Relaxed structures: Fd-3m La2Zr2O7(110) on P21/c Ba2TiO4(10-1)

1 cell of La2Zr2O7(110) on 1 of Ba2TiO4(10-1), with [1-10] along [010]; the film is strained by +0.4% and −2.7% in the plane and +1.1% along its normal. The learned potential PET-MAD placed the film on the substrate, for up to three pairs of terminations. DFT then relaxed up to 6 Å on each side of the interface, with the rest of the substrate held and the rest of the film rigid, and the same atoms of each slab alone.

The strained slab of Fd-3m La2Zr2O7(110) alone (20 La, 70 O and 20 Zr atoms), relaxed in r2SCAN+rVV10:
110
Lattice="7.6536 0 0 0 10.497 0 0 0 33.6" pbc="T T F"
O 1.717 5.752 7.004
O 5.134 5.762 7.007
La 7.228 7.214 7.217
Zr 3.415 6.857 7.316
O 1.916 8.391 7.536
O 4.929 8.394 7.534
O 7.245 9.038 8.879
La 1.484 4.386 9.005
La 5.355 4.384 9.011
O 7.245 5.935 9.043
O 7.246 2.871 9.096
O 3.42 3.205 9.119
O 3.418 10.464 9.12
O 3.419 6.2 9.158
Zr 1.601 9.547 9.178
Zr 5.236 9.551 9.18
O 1.169 0.481 10.62
O 5.669 0.481 10.621
O 1.806 8.312 10.703
O 5.031 8.312 10.703
La 3.417 1.816 10.913
Zr 7.247 1.849 10.904
La 7.247 6.935 11.09
Zr 3.419 6.962 11.094
O 1.184 3.099 11.375
O 5.654 3.1 11.373
O 1.812 5.735 11.353
O 5.026 5.735 11.352
O 3.42 0.485 12.944
O 7.247 0.951 12.944
O 3.419 3.568 12.947
Zr 1.506 4.416 12.943
Zr 5.332 4.413 12.943
O 7.245 5.261 12.939
O 3.418 7.882 12.943
O 7.245 8.347 12.943
La 1.505 9.666 12.943
La 5.332 9.663 12.944
O 1.185 3.105 14.547
O 5.653 3.105 14.547
O 1.825 5.725 14.548
O 5.013 5.728 14.544
La 3.419 1.791 14.872
Zr 7.247 1.792 14.871
Zr 3.417 7.039 14.87
La 7.245 7.039 14.87
O 1.185 0.477 15.197
O 5.657 0.474 15.196
O 1.823 8.356 15.192
O 5.011 8.353 15.195
O 3.419 0.013 16.794
O 7.245 2.634 16.798
O 3.418 3.098 16.798
La 1.505 4.415 16.799
La 5.332 4.418 16.799
O 7.247 5.733 16.799
O 3.42 6.2 16.799
O 7.246 8.817 16.802
Zr 1.506 9.661 16.798
Zr 5.332 9.665 16.798
O 1.186 0.479 18.4
O 5.652 0.476 18.403
O 1.826 8.353 18.402
O 5.012 8.353 18.402
La 3.418 1.79 18.725
Zr 7.244 1.791 18.725
Zr 3.421 7.041 18.727
La 7.245 7.04 18.727
O 5.65 3.107 19.047
O 1.185 3.104 19.05
O 1.831 5.722 19.051
O 5.011 5.725 19.052
O 7.245 5.261 20.649
O 3.42 0.485 20.654
O 7.247 0.951 20.654
O 3.419 3.568 20.657
Zr 1.506 4.416 20.653
Zr 5.332 4.413 20.654
O 3.418 7.882 20.653
O 7.245 8.347 20.653
La 1.505 9.666 20.654
La 5.332 9.663 20.654
O 1.18 3.094 22.204
O 5.657 3.096 22.206
O 1.805 5.737 22.244
O 5.032 5.738 22.24
La 7.243 6.921 22.499
Zr 3.419 6.96 22.498
La 3.417 1.814 22.689
Zr 7.246 1.858 22.694
O 1.813 8.317 22.875
O 5.023 8.317 22.879
O 1.162 0.488 22.989
O 5.676 0.485 22.988
O 3.417 3.23 24.449
O 3.423 6.21 24.432
Zr 1.603 9.536 24.407
Zr 5.236 9.539 24.408
O 7.245 2.897 24.491
O 3.42 10.454 24.463
La 1.482 4.395 24.593
La 5.355 4.395 24.591
O 7.244 5.97 24.561
O 7.247 9.026 24.699
O 1.913 8.392 26.06
O 4.927 8.39 26.059
Zr 3.42 6.865 26.277
La 7.249 7.236 26.379
O 1.722 5.745 26.592
O 5.115 5.74 26.597
